Relaxed crystal structures

Ra4Hf3TiO12 (P4/mmm), relaxed in r2SCAN:
{"group": "P4/mmm", "cell": {"a": 4.187, "c": 16.655}, "sites": [["Ra", "2g", 0, 0, 0.1273], ["Ra", "2g", 0, 0, 0.3816], ["Hf", "1c", 0.5, 0.5, 0], ["Hf", "2h", 0.5, 0.5, 0.2538], ["Ti", "1d", 0.5, 0.5, 0.5], ["O", "2e", 0, 0.5, 0.5], ["O", "2f", 0, 0.5, 0], ["O", "2h", 0.5, 0.5, 0.1272], ["O", "2h", 0.5, 0.5, 0.3825], ["O", "4i", 0, 0.5, 0.2537]]}

Ra4Zr3TiO12 (P4/mmm), relaxed in r2SCAN:
{"group": "P4/mmm", "cell": {"a": 4.208, "c": 16.739}, "sites": [["Ra", "2g", 0, 0, 0.1276], ["Ra", "2g", 0, 0, 0.3824], ["Zr", "1c", 0.5, 0.5, 0], ["Zr", "2h", 0.5, 0.5, 0.2544], ["Ti", "1d", 0.5, 0.5, 0.5], ["O", "2e", 0, 0.5, 0.5], ["O", "2f", 0, 0.5, 0], ["O", "2h", 0.5, 0.5, 0.1275], ["O", "2h", 0.5, 0.5, 0.3836], ["O", "4i", 0, 0.5, 0.2541]]}

Sr4Zr3TiO12 (P4/mmm), relaxed in r2SCAN:
{"group": "P4/mmm", "cell": {"a": 4.101, "c": 16.316}, "sites": [["Sr", "2g", 0, 0, 0.1282], ["Sr", "2g", 0, 0, 0.3851], ["Zr", "1c", 0.5, 0.5, 0], ["Zr", "2h", 0.5, 0.5, 0.255], ["Ti", "1d", 0.5, 0.5, 0.5], ["O", "2e", 0, 0.5, 0.5], ["O", "2f", 0, 0.5, 0], ["O", "2h", 0.5, 0.5, 0.1278], ["O", "2h", 0.5, 0.5, 0.3837], ["O", "4i", 0, 0.5, 0.255]]}

Ba4Hf3TiO12 (P4/mmm), relaxed in r2SCAN:
{"group": "P4/mmm", "cell": {"a": 4.143, "c": 16.479}, "sites": [["Ba", "2g", 0, 0, 0.1274], ["Ba", "2g", 0, 0, 0.3822], ["Hf", "1c", 0.5, 0.5, 0], ["Hf", "2h", 0.5, 0.5, 0.2541], ["Ti", "1d", 0.5, 0.5, 0.5], ["O", "2e", 0, 0.5, 0.5], ["O", "2f", 0, 0.5, 0], ["O", "2h", 0.5, 0.5, 0.1273], ["O", "2h", 0.5, 0.5, 0.3825], ["O", "4i", 0, 0.5, 0.254]]}

Ba4TiSn3O12 (P4/mmm), relaxed in r2SCAN:
{"group": "P4/mmm", "cell": {"a": 4.102, "c": 16.364}, "sites": [["Ba", "2g", 0, 0, 0.1268], ["Ba", "2g", 0, 0, 0.3804], ["Sn", "1c", 0.5, 0.5, 0], ["Sn", "2h", 0.5, 0.5, 0.2535], ["Ti", "1d", 0.5, 0.5, 0.5], ["O", "2e", 0, 0.5, 0.5], ["O", "2f", 0, 0.5, 0], ["O", "2h", 0.5, 0.5, 0.1268], ["O", "2h", 0.5, 0.5, 0.3812], ["O", "4i", 0, 0.5, 0.2536]]}
